Relaxed point defects in Y3SbO7 (Cmcm)

Each is one defect in a periodic cell, named by the atoms that it adds and removes. Nearby atoms may have rearranged, and its site needn't be the most stable one. Unless it was free, the lattice is the bulk crystal's, which may come from another functional.

One interstitial Cl atom (ClO42Sb6Y18, charge -1), loosely relaxed in r2SCAN:
67
Lattice="3.7108 -5.2474 -7.4616 3.7108 5.2474 -7.4616 7.4216 0 7.4616" pbc="T T T"
Y 7.271 -0.086 -11.307
O 7.492 1.157 -9.614
O 7.401 -1.611 -9.462
Y 5.64 -2.886 -9.337
O 11.127 0.737 -9.3
Y 5.491 2.443 -9.255
O 9.657 -1.229 -7.777
Y 7.478 -0.358 -7.751
O 5.229 -1.214 -7.731
Sb 11.184 -0.008 -7.447
Cl 7.422 2.183 -7.321
O 6.071 -3.716 -7.219
O 4.881 1.441 -7.131
O 9.952 1.418 -7.082
O 7.467 -1.207 -5.65
O 3.611 3.851 -5.676
O 3.79 -3.815 -5.586
Y 5.47 -2.371 -5.569
Y 9.38 -2.441 -5.599
O 11.138 -0.795 -5.6
O 3.685 -0.747 -5.586
Y 5.644 2.844 -5.534
Y 9.142 2.778 -5.461
O 7.331 1.806 -4.629
O 6.237 -3.653 -3.965
O 12.622 1.221 -3.98
O 4.756 1.535 -4.021
O 8.982 -3.949 -3.921
O 2.033 1.121 -3.929
O 9.757 1.273 -3.928
Sb 7.429 -5.167 -3.725
Sb 11.162 -0.052 -3.728
Sb 3.655 -0.01 -3.721
Y 7.555 -0.066 -3.636
O 2.419 -1.486 -3.455
O 12.58 -1.393 -3.528
O 9.679 -1.322 -3.476
O 5.27 -1.129 -3.484
O 5.859 4.157 -3.535
O 8.864 3.998 -3.435
Y 5.51 2.424 -2.008
O 3.687 0.723 -1.878
O 11.174 0.668 -1.863
Y 9.386 2.415 -1.872
O 11.145 3.721 -1.915
O 11.114 -3.929 -1.84
Y 9.166 -2.837 -1.83
Y 5.663 -2.734 -1.832
O 7.459 -1.506 -1.789
O 7.42 1.306 -1.783
O 5.313 -1.009 -0.255
O 9.745 -1.409 -0.206
O 2.097 -1 -0.248
O 8.858 3.871 -0.238
Y 7.394 -0.025 0.03
Sb 11.096 -0.014 0.011
Sb 3.715 0.135 0.016
Y 11.098 5.205 -0.01
O 9.018 -4.041 0.228
O 9.545 1.194 0.18
O 5.094 1.526 0.17
O 7.351 1.428 1.825
Y 9.146 2.666 1.844
Y 9.414 -2.509 1.885
O 3.748 -0.606 1.866
O 7.449 -1.385 1.956
Y 7.326 0.001 3.738

One interstitial Cl atom (ClO42Sb6Y18, charge +1), loosely relaxed in r2SCAN:
67
Lattice="3.7108 -5.2474 -7.4616 3.7108 5.2474 -7.4616 7.4216 0 7.4616" pbc="T T T"
Y 7.406 0.183 -11.298
O 7.417 -1.721 -9.793
Y 5.516 -2.96 -9.369
O 11.134 0.759 -9.31
O 7.42 1.311 -9.304
Y 5.433 2.43 -9.331
Cl 7.445 -1.675 -8.078
O 10.152 -1.593 -7.811
O 4.757 -1.546 -7.799
O 6.022 3.781 -7.617
Sb 11.201 -0.019 -7.457
O 5.912 -4.078 -7.24
Y 7.4 0.647 -7.153
O 5.184 1.221 -7.154
O 9.632 1.19 -7.168
O 7.435 -1.253 -5.779
Y 5.43 -2.453 -5.676
Y 9.433 -2.476 -5.668
O 3.699 -3.763 -5.633
O 3.698 -0.724 -5.6
O 11.128 -0.714 -5.586
Y 5.621 2.874 -5.469
Y 9.22 2.87 -5.5
O 3.694 3.938 -5.514
O 7.428 1.622 -5.297
O 5.911 -3.965 -3.983
O 8.811 -3.85 -3.976
O 12.65 1.234 -3.951
O 2.211 1.221 -3.943
O 5.141 1.275 -3.948
O 9.751 1.366 -3.929
Sb 7.428 -5.212 -3.712
Y 7.516 -0.075 -3.67
Sb 3.716 -0.049 -3.727
Sb 11.121 -0.006 -3.715
O 5.196 -1.351 -3.562
O 2.307 -1.392 -3.494
O 12.45 -1.405 -3.459
O 9.584 -1.251 -3.533
O 8.95 4.036 -3.469
O 6.061 3.911 -3.44
O 11.025 -3.962 -1.882
Y 5.686 -2.806 -1.895
O 7.377 -1.459 -1.86
O 7.532 1.265 -1.901
Y 5.629 2.288 -1.923
O 11.184 3.796 -1.863
Y 9.142 -2.744 -1.837
O 3.716 0.628 -1.85
O 11.124 0.735 -1.846
Y 9.41 2.517 -1.818
O 5.114 -1.459 -0.18
O 9.48 -1.201 -0.173
O 9.094 4.057 -0.142
Sb 3.714 -0.087 0.01
Y 7.469 -0.007 0.036
Sb 11.062 -0.014 0.002
Y 11.097 5.215 0.005
O 8.828 -3.863 0.237
O 5.234 1.171 0.217
O 9.702 1.376 0.248
Y 9.377 -2.433 1.872
O 7.433 -1.338 1.899
O 3.722 -0.697 1.904
O 7.423 1.445 1.894
Y 9.161 2.794 1.915
Y 7.376 -0.008 3.729

One interstitial Cl atom (ClO42Sb6Y18, charge +3), loosely relaxed in r2SCAN:
67
Lattice="3.7108 -5.2474 -7.4616 3.7108 5.2474 -7.4616 7.4216 0 7.4616" pbc="T T T"
Sb 11.083 -0.01 -11.19
Y 7.596 -0.181 -10.987
Y 5.683 -2.754 -9.392
O 7.457 1.278 -9.351
Y 5.502 2.315 -9.433
O 7.433 -1.494 -9.276
O 11.141 0.739 -9.3
O 6.149 3.805 -7.788
O 5.137 -1.351 -7.686
O 9.577 -1.353 -7.674
Sb 10.974 -0.052 -7.484
Sb 3.712 -0.002 -7.463
Y 7.383 -0.004 -7.427
O 5.192 1.285 -7.271
O 9.605 1.29 -7.254
O 5.97 -4.028 -7.234
Cl 13.642 0.325 -6.242
O 3.798 4.068 -5.733
Y 9.368 -2.454 -5.575
Y 5.489 -2.431 -5.615
O 7.377 -1.393 -5.587
O 3.749 -0.695 -5.583
O 11.055 -0.727 -5.613
O 7.409 1.417 -5.616
Y 5.713 2.709 -5.604
Y 9.145 2.737 -5.577
O 3.473 -3.806 -5.542
O 5.884 -3.99 -3.983
O 2.477 1.449 -3.997
O 12.419 1.441 -4.034
O 8.822 -3.945 -3.948
O 9.577 1.245 -3.921
O 5.289 1.277 -3.915
Sb 11.11 0.008 -3.754
Sb 3.787 0.028 -3.711
Y 7.407 0 -3.708
O 12.672 -1.212 -3.555
O 9.74 -1.375 -3.487
O 5.207 -1.327 -3.534
O 5.931 3.918 -3.472
O 8.837 3.949 -3.483
O 2.338 -1.255 -3.441
O 11.179 3.691 -2.036
O 11.146 -3.924 -1.908
Y 5.676 -2.766 -1.873
O 7.438 -1.451 -1.865
O 11.139 0.666 -1.877
Y 9.385 2.411 -1.87
Y 9.179 -2.731 -1.844
O 3.736 0.711 -1.838
O 7.428 1.351 -1.827
Y 5.463 2.386 -1.833
Y 0.587 -0.251 -0.476
O 5.257 -1.308 -0.199
O 9.637 -1.292 -0.151
O 8.834 4.028 -0.228
Sb 3.797 -0.033 0.014
Y 7.351 -0.012 -0.023
O 9.727 1.357 0.22
O 5.214 1.281 0.257
O 8.682 -3.828 0.47
O 7.317 -1.291 1.894
O 3.681 -0.759 1.872
O 7.421 1.464 1.917
Y 9.135 2.749 1.867
Y 9.267 -2.119 2.022
Y 7.102 0.048 3.684

One interstitial Cl atom (ClO42Sb6Y18, atomic moments summing to 0.8 μB), loosely relaxed in r2SCAN:
67
Lattice="3.7108 -5.2474 -7.4616 3.7108 5.2474 -7.4616 7.4216 0 7.4616" pbc="T T T"
Y 7.219 0.034 -11.259
O 7.426 -1.589 -9.505
O 7.492 1.27 -9.478
Y 5.637 -2.821 -9.32
O 11.163 0.713 -9.303
Y 5.463 2.477 -9.217
O 9.76 -1.381 -7.797
Y 7.687 -0.417 -7.763
O 5.355 -1.011 -7.682
Sb 11.19 -0.05 -7.456
O 6.214 -3.627 -7.219
O 9.78 1.257 -7.171
O 4.455 1.758 -7.104
Cl 7.166 1.885 -6.96
O 3.82 -3.755 -5.593
Y 9.423 -2.492 -5.586
Y 5.5 -2.317 -5.589
O 7.552 -1.213 -5.639
O 11.155 -0.815 -5.611
O 3.685 -0.693 -5.588
O 3.534 3.999 -5.591
Y 9.191 2.811 -5.539
Y 5.478 3.013 -5.493
O 7.299 1.867 -4.611
O 4.738 1.562 -4.051
O 6.26 -3.647 -3.972
O 9.735 1.255 -3.987
O 12.621 1.257 -3.983
O 9.015 -3.979 -3.915
O 2.046 1.14 -3.901
Sb 7.451 -5.173 -3.73
Sb 3.661 -0.002 -3.721
Sb 11.171 -0.046 -3.749
Y 7.62 -0.181 -3.605
O 2.415 -1.472 -3.456
O 12.582 -1.371 -3.518
O 9.692 -1.336 -3.48
O 5.304 -1.103 -3.496
O 8.849 3.943 -3.479
O 5.867 4.174 -3.511
Y 5.497 2.391 -2.046
O 11.135 3.751 -1.955
Y 5.691 -2.766 -1.866
O 3.701 0.722 -1.874
O 11.178 0.695 -1.886
O 7.413 1.31 -1.925
Y 9.402 2.396 -1.886
O 11.141 -3.944 -1.829
Y 9.201 -2.844 -1.826
O 7.483 -1.493 -1.74
O 5.165 -1.224 -0.253
O 9.986 -1.542 -0.249
O 2.084 -1.005 -0.212
O 8.924 3.875 -0.245
Y 7.269 0.041 0.016
Sb 11.089 0.033 0.001
Sb 3.711 0.102 0.007
Y 11.009 5.188 -0.034
O 9.37 1.041 0.106
O 5.248 1.346 0.154
O 8.96 -4.027 0.253
Y 9.216 2.605 1.815
Y 9.448 -2.472 1.859
O 7.437 -1.378 1.871
O 3.739 -0.614 1.862
O 7.393 1.429 1.863
Y 7.381 -0.003 3.734

One interstitial Cl atom (ClO42Sb6Y18, charge +2, atomic moments summing to 0.9 μB), loosely relaxed in r2SCAN:
67
Lattice="3.7108 -5.2474 -7.4616 3.7108 5.2474 -7.4616 7.4216 0 7.4616" pbc="T T T"
Y 7.676 -0.273 -10.988
Y 5.508 2.35 -9.511
Y 5.672 -2.776 -9.36
O 11.132 0.693 -9.355
O 7.426 1.248 -9.402
O 7.469 -1.532 -9.193
O 6.097 3.795 -7.812
O 9.892 -1.517 -7.718
O 5.083 -1.388 -7.683
Sb 11.043 0.006 -7.491
Y 7.324 0.013 -7.444
O 9.43 1.118 -7.318
O 5.269 1.236 -7.307
O 5.91 -4.069 -7.206
Cl 13.726 0.612 -6.033
Y 9.428 -2.469 -5.602
Y 5.492 -2.441 -5.6
O 7.405 -1.407 -5.598
O 3.725 -0.664 -5.605
O 11.087 -0.686 -5.612
O 7.434 1.389 -5.603
Y 5.737 2.66 -5.595
Y 9.189 2.668 -5.612
O 3.917 3.883 -5.644
O 3.551 -3.682 -5.057
O 12.198 1.593 -4.07
O 5.956 -4.025 -4.007
O 8.877 -3.977 -3.971
O 2.534 1.549 -3.979
O 5.324 1.184 -3.905
O 9.502 1.193 -3.893
Sb 7.426 5.197 -3.753
Sb 3.739 0.029 -3.725
Y 7.464 -0.009 -3.719
Sb 11.099 0.02 -3.75
O 5.034 -1.435 -3.521
O 9.781 -1.408 -3.492
O 2.158 -1.121 -3.529
O 12.715 -1.127 -3.52
O 5.988 3.862 -3.465
O 8.881 3.911 -3.512
O 11.161 3.669 -2.023
O 11.137 -3.946 -1.861
Y 5.661 -2.83 -1.895
O 7.398 -1.47 -1.943
O 11.144 0.693 -1.883
Y 9.377 2.423 -1.866
Y 9.146 -2.763 -1.84
O 3.706 0.69 -1.836
O 7.449 1.317 -1.821
Y 5.486 2.346 -1.832
Y 0.435 -0.331 -0.385
O 5.228 -1.351 -0.228
O 9.592 -1.195 -0.199
O 9.062 4.263 -0.183
Sb 3.748 -0.068 0.005
Y 7.289 -0.034 -0.049
Sb 11.138 0.029 -0.014
O 9.841 1.481 0.223
O 8.248 -3.499 0.282
O 5.185 1.237 0.263
Y 9.21 -2.115 1.921
O 7.272 -1.236 1.872
O 3.702 -0.818 1.853
O 7.495 1.484 1.895
Y 9.202 2.851 1.859
Y 7.185 0.038 3.695
